Relaxed surfaces of CNb2Se2 (P-3c1)

Miller indices refer to the conventional cell with roughly a = 8.8 Å, c = 18.6 Å. A slab's termination, or an adsorbate's site, needn't be the most stable one. Unless it was free, the lattice is the bulk crystal's, which may come from another functional.

A (0001) slab (14 C, 28 Nb and 28 Se atoms), relaxed in r2SCAN+rVV10:
70
Lattice="8.7922 0 0 -4.3961 7.6142 0 0 0 30.0309" pbc="T T F"
Se 5.024 0.726 7.392
Se -0.627 1.813 7.391
Se 2.513 2.901 7.392
Se 5.652 3.988 7.392
Se 0 5.076 7.392
Se 3.14 6.164 7.391
Se -2.512 7.251 7.391
Nb 6.907 0.364 9.178
Nb 1.257 1.451 9.178
Nb 4.396 2.538 9.179
Nb -1.256 3.626 9.178
Nb 1.884 4.714 9.178
Nb 5.024 5.8 9.178
Nb -0.628 6.889 9.178
C 0 0 10.338
C 3.139 1.088 10.34
C 6.28 2.175 10.34
C 0.63 3.264 10.338
C 3.769 4.352 10.34
C -1.885 5.436 10.338
C 1.254 6.528 10.338
Nb 5.021 0.726 11.503
Nb -0.625 1.815 11.5
Nb 2.514 2.903 11.503
Nb 5.653 3.986 11.503
Nb 0 5.076 11.5
Nb 3.137 6.165 11.5
Nb -2.511 7.248 11.5
Se 6.909 0.371 13.282
Se 1.263 1.446 13.282
Se 4.396 2.538 13.295
Se -1.251 3.628 13.291
Se 1.88 4.717 13.291
Se 5.016 5.797 13.282
Se -0.629 6.884 13.291
Se 3.767 0.731 16.74
Se 0.62 1.817 16.749
Se 6.276 2.897 16.74
Se 3.145 3.986 16.74
Se 0 5.076 16.736
Se -3.133 6.169 16.749
Se 2.512 7.243 16.749
Nb 1.885 0.366 18.531
Nb 7.533 1.449 18.531
Nb 4.396 2.538 18.531
Nb 1.257 3.629 18.528
Nb -1.882 4.711 18.528
Nb 3.771 5.799 18.531
Nb 0.625 6.888 18.528
C 0 0 19.693
C 5.65 1.086 19.693
C 2.512 2.178 19.693
C -0.627 3.263 19.691
C 5.026 4.35 19.693
C 1.884 5.44 19.691
C -1.257 6.526 19.691
Nb 3.768 0.725 20.853
Nb 0.628 1.814 20.853
Nb 6.28 2.901 20.853
Nb 3.14 3.989 20.853
Nb 0 5.076 20.851
Nb -3.139 6.164 20.853
Nb 2.511 7.251 20.853
Se 1.884 0.363 22.64
Se 7.536 1.45 22.64
Se 4.396 2.538 22.639
Se 1.256 3.627 22.639
Se -1.883 4.713 22.639
Se 3.769 5.802 22.64
Se 0.627 6.889 22.639
